Relaxed surfaces of La2Ti2O7 (Fd-3m)

Miller indices refer to the conventional cell with roughly a = 10.4 Å. A slab's termination, or an adsorbate's site, needn't be the most stable one. Unless it was free, the lattice is the bulk crystal's, which may come from another functional.

A (110) slab (8 La, 28 O and 8 Ti atoms), relaxed in r2SCAN with the first 12 atoms held:
44
Lattice="7.3734 0 0 0 10.4275 0 0 0 23.0134" pbc="T T F"
O 4.077 3.91 11.116
O 6.983 3.91 11.116
O 0.39 6.517 11.116
O 3.296 6.517 11.116
La 1.843 2.607 11.507
Ti 5.53 2.607 11.507
Ti 1.843 7.821 11.507
La 5.53 7.821 11.507
O 4.077 1.303 11.897
O 6.983 1.303 11.897
O 0.39 9.124 11.897
O 3.296 9.124 11.897
La 5.53 6.437 7.363
O 0.293 7.49 7.486
O 3.394 7.49 7.486
O 4.129 4.723 8.111
O 6.931 4.723 8.111
Ti 1.843 7.272 8.328
O 1.843 5.552 9.211
O 1.843 1.359 9.605
O 1.843 8.639 9.635
O 5.53 9.155 9.61
La 3.737 0.109 9.736
La 7.323 0.109 9.736
Ti 3.781 5.18 9.742
Ti 7.279 5.18 9.742
O 5.53 1.762 9.823
O 5.53 6.131 9.782
O 1.843 0.917 13.231
O 1.843 6.975 13.19
La 0.05 5.322 13.278
La 3.636 5.322 13.278
Ti 0.094 10.394 13.272
Ti 3.592 10.394 13.272
O 5.53 3.425 13.378
O 1.843 3.941 13.403
O 5.53 6.573 13.408
O 5.53 0.338 13.802
Ti 5.53 2.058 14.686
O 0.443 9.937 14.902
O 3.244 9.937 14.902
O 3.98 2.276 15.528
O 7.08 2.276 15.528
La 1.843 1.223 15.651

A (110) slab (8 La, 28 O and 8 Ti atoms), relaxed in r2SCAN with the first 24 atoms held:
44
Lattice="7.3734 0 0 0 10.4275 0 0 0 23.0134" pbc="T T F"
La 5.53 6.437 6.113
O 0.293 7.49 6.236
O 3.394 7.49 6.236
O 4.129 4.723 6.861
O 6.931 4.723 6.861
Ti 1.843 7.272 7.078
O 1.843 5.552 7.961
O 1.843 1.359 8.355
O 1.843 8.639 8.385
O 5.53 9.155 8.36
La 3.737 0.109 8.486
La 7.323 0.109 8.486
Ti 3.781 5.18 8.492
Ti 7.279 5.18 8.492
O 5.53 6.131 8.532
O 5.53 1.762 8.573
O 4.077 3.91 9.866
O 6.983 3.91 9.866
O 0.39 6.517 9.866
O 3.296 6.517 9.866
La 1.843 2.607 10.257
Ti 5.53 2.607 10.257
Ti 1.843 7.821 10.257
La 5.53 7.821 10.257
O 3.99 1.432 10.602
O 7.07 1.432 10.602
O 0.276 9.144 10.748
O 3.411 9.144 10.748
O 1.843 0.938 11.842
O 1.843 6.967 11.932
Ti 0.059 0.117 12.033
Ti 3.628 0.117 12.033
O 5.53 3.517 12.058
La 0.036 5.279 12.067
La 3.651 5.279 12.067
O 5.53 6.527 12.176
O 1.843 3.819 12.34
O 5.53 0.623 12.518
Ti 5.53 2.331 13.507
O 0.397 0.04 13.723
O 3.29 0.04 13.723
La 1.843 1.903 14.134
O 4.024 2.88 14.262
O 7.036 2.88 14.262

A (110) slab with OH added as an adsorbate (1 H, 8 La, 29 O and 8 Ti atoms, net moment 1 μB), relaxed in r2SCAN with the first 24 atoms held:
46
Lattice="7.3734 0 0 0 10.4275 0 0 0 23.0134" pbc="T T F"
La 5.53 6.437 6.113
O 0.293 7.49 6.236
O 3.394 7.49 6.236
O 4.129 4.723 6.861
O 6.931 4.723 6.861
Ti 1.843 7.272 7.078
O 1.843 5.552 7.961
O 1.843 1.359 8.355
O 1.843 8.639 8.385
O 5.53 9.155 8.36
La 3.737 0.109 8.486
La 7.323 0.109 8.486
Ti 3.781 5.18 8.492
Ti 7.279 5.18 8.492
O 5.53 6.131 8.532
O 5.53 1.762 8.573
O 4.077 3.91 9.866
O 6.983 3.91 9.866
O 0.39 6.517 9.866
O 3.296 6.517 9.866
La 1.843 2.607 10.257
Ti 5.53 2.607 10.257
Ti 1.843 7.821 10.257
La 5.53 7.821 10.257
O 7.042 1.382 10.625
O 3.297 9.189 10.595
O 4.041 1.41 10.662
O 0.424 9.176 10.682
Ti 7.296 0.14 11.922
O 1.804 0.862 12.048
O 1.875 6.967 12.018
O 5.557 9.859 11.953
O 5.618 3.458 12.059
La 3.679 5.303 12.074
Ti 3.739 10.398 12.106
La 0.045 5.323 12.188
O 5.536 6.493 12.192
O 1.867 3.783 12.288
H 2.574 8.41 12.993
O 3.037 9.204 13.331
O 6.989 1.155 13.519
O 4.129 1.343 13.52
Ti 5.72 2.649 13.688
La 1.79 2.21 13.958
O 4.069 3.456 14.313
O 7.094 3.686 14.264

A (110) slab with OH added as an adsorbate (1 H, 8 La, 29 O and 8 Ti atoms, net moment 1 μB), relaxed in r2SCAN with the first 24 atoms held:
46
Lattice="7.3734 0 0 0 10.4275 0 0 0 23.0134" pbc="T T F"
La 5.53 6.437 6.113
O 0.293 7.49 6.236
O 3.394 7.49 6.236
O 4.129 4.723 6.861
O 6.931 4.723 6.861
Ti 1.843 7.272 7.078
O 1.843 5.552 7.961
O 1.843 1.359 8.355
O 1.843 8.639 8.385
O 5.53 9.155 8.36
La 3.737 0.109 8.486
La 7.323 0.109 8.486
Ti 3.781 5.18 8.492
Ti 7.279 5.18 8.492
O 5.53 6.131 8.532
O 5.53 1.762 8.573
O 4.077 3.91 9.866
O 6.983 3.91 9.866
O 0.39 6.517 9.866
O 3.296 6.517 9.866
La 1.843 2.607 10.257
Ti 5.53 2.607 10.257
Ti 1.843 7.821 10.257
La 5.53 7.821 10.257
O 7.051 1.385 10.645
O 0.401 9.166 10.61
O 4 1.36 10.651
O 3.244 9.09 10.742
O 1.521 6.81 11.849
Ti 7.275 0.115 11.946
O 5.523 9.789 11.875
Ti 3.783 0.099 11.973
O 1.838 0.624 12.132
O 5.517 3.296 12.114
O 1.731 3.6 12.28
O 5.459 6.404 12.256
La 3.567 5.234 12.418
La 7.303 5.187 12.78
O 6.975 0.994 13.52
O 4.052 0.971 13.566
Ti 5.456 2.523 13.775
La 1.815 2.15 13.997
O 1.907 5.723 14.172
O 3.979 3.476 14.274
O 6.916 3.442 14.418
H 2.1 5.638 15.108

A (110) slab (8 La, 28 O and 8 Ti atoms), relaxed in r2SCAN with the first 24 atoms held:
44
Lattice="7.3734 0 0 0 10.4275 0 0 0 23.0134" pbc="T T F"
La 5.53 6.437 6.113
O 0.293 7.49 6.236
O 3.394 7.49 6.236
O 4.129 4.723 6.861
O 6.931 4.723 6.861
Ti 1.843 7.272 7.078
O 1.843 5.552 7.961
O 1.843 1.359 8.355
O 1.843 8.639 8.385
O 5.53 9.155 8.36
La 3.737 0.109 8.486
La 7.323 0.109 8.486
Ti 3.781 5.18 8.492
Ti 7.279 5.18 8.492
O 5.53 6.131 8.532
O 5.53 1.762 8.573
O 4.077 3.91 9.866
O 6.983 3.91 9.866
O 0.39 6.517 9.866
O 3.296 6.517 9.866
La 1.843 2.607 10.257
Ti 5.53 2.607 10.257
Ti 1.843 7.821 10.257
La 5.53 7.821 10.257
O 4.009 1.399 10.648
O 7.05 1.399 10.649
O 0.406 9.173 10.655
O 3.278 9.174 10.655
O 5.528 9.825 11.931
Ti 3.79 0.148 11.971
Ti 7.269 0.147 11.971
O 5.53 3.405 12.031
O 1.843 6.901 12.013
O 1.842 0.695 12.12
La 0.026 5.31 12.183
La 3.661 5.31 12.184
O 5.53 6.505 12.204
O 1.843 3.729 12.251
O 4.059 1.122 13.513
O 7.001 1.12 13.515
Ti 5.528 2.731 13.734
La 1.84 2.245 13.954
O 4.038 3.671 14.215
O 7.023 3.667 14.215

A (110) slab (8 La, 28 O and 8 Ti atoms), relaxed in HSE06+D4 with the first 24 atoms held:
44
Lattice="7.3734 0 0 0 10.4275 0 0 0 23.0134" pbc="T T F"
La 5.53 6.437 6.113
O 0.293 7.49 6.236
O 3.394 7.49 6.236
O 4.129 4.723 6.861
O 6.931 4.723 6.861
Ti 1.843 7.272 7.078
O 1.843 5.552 7.961
O 1.843 1.359 8.355
O 1.843 8.639 8.385
O 5.53 9.155 8.36
La 3.737 0.109 8.486
La 7.323 0.109 8.486
Ti 3.781 5.18 8.492
Ti 7.279 5.18 8.492
O 5.53 6.131 8.532
O 5.53 1.762 8.573
O 4.077 3.91 9.866
O 6.983 3.91 9.866
O 0.39 6.517 9.866
O 3.296 6.517 9.866
La 1.843 2.607 10.257
Ti 5.53 2.607 10.257
Ti 1.843 7.821 10.257
La 5.53 7.821 10.257
O 4.009 1.404 10.628
O 7.051 1.404 10.627
O 0.414 9.167 10.655
O 3.272 9.166 10.654
Ti 3.793 0.15 11.933
Ti 7.268 0.153 11.933
O 5.53 9.849 11.866
O 5.529 3.39 12.005
O 1.843 6.898 11.982
O 1.841 0.733 12.057
La 0.026 5.308 12.13
La 3.66 5.308 12.128
O 1.844 3.745 12.23
O 5.53 6.484 12.168
O 4.04 1.089 13.474
O 7.013 1.097 13.472
Ti 5.533 2.72 13.702
La 1.847 2.237 13.896
O 4.05 3.631 14.177
O 7.009 3.641 14.174

A (110) slab with OH added as an adsorbate (1 H, 8 La, 29 O and 8 Ti atoms, net moment 1 μB), relaxed in HSE06+D4 with the first 24 atoms held:
46
Lattice="7.3734 0 0 0 10.4275 0 0 0 23.0134" pbc="T T F"
La 5.53 6.437 6.113
O 0.293 7.49 6.236
O 3.394 7.49 6.236
O 4.129 4.723 6.861
O 6.931 4.723 6.861
Ti 1.843 7.272 7.078
O 1.843 5.552 7.961
O 1.843 1.359 8.355
O 1.843 8.639 8.385
O 5.53 9.155 8.36
La 3.737 0.109 8.486
La 7.323 0.109 8.486
Ti 3.781 5.18 8.492
Ti 7.279 5.18 8.492
O 5.53 6.131 8.532
O 5.53 1.762 8.573
O 4.077 3.91 9.866
O 6.983 3.91 9.866
O 0.39 6.517 9.866
O 3.296 6.517 9.866
La 1.843 2.607 10.257
Ti 5.53 2.607 10.257
Ti 1.843 7.821 10.257
La 5.53 7.821 10.257
O 4.002 1.386 10.614
O 7.042 1.384 10.649
O 0.399 9.198 10.632
O 3.302 9.179 10.634
Ti 7.275 0.094 11.893
Ti 3.729 0.163 11.918
O 5.55 9.852 11.92
O 1.83 7.046 11.962
O 1.854 0.682 12.088
O 5.458 3.297 12.107
O 1.849 3.708 12.141
La 3.595 5.421 12.096
O 5.559 6.46 12.197
La 0.099 5.366 12.392
O 4.059 1.146 13.433
O 7.063 1.086 13.532
Ti 5.795 2.466 13.701
La 1.911 2.421 13.972
O 7.05 3.628 14.204
O 2.328 4.987 14.189
O 4.307 2.77 14.88
H 2.47 5.44 15.022
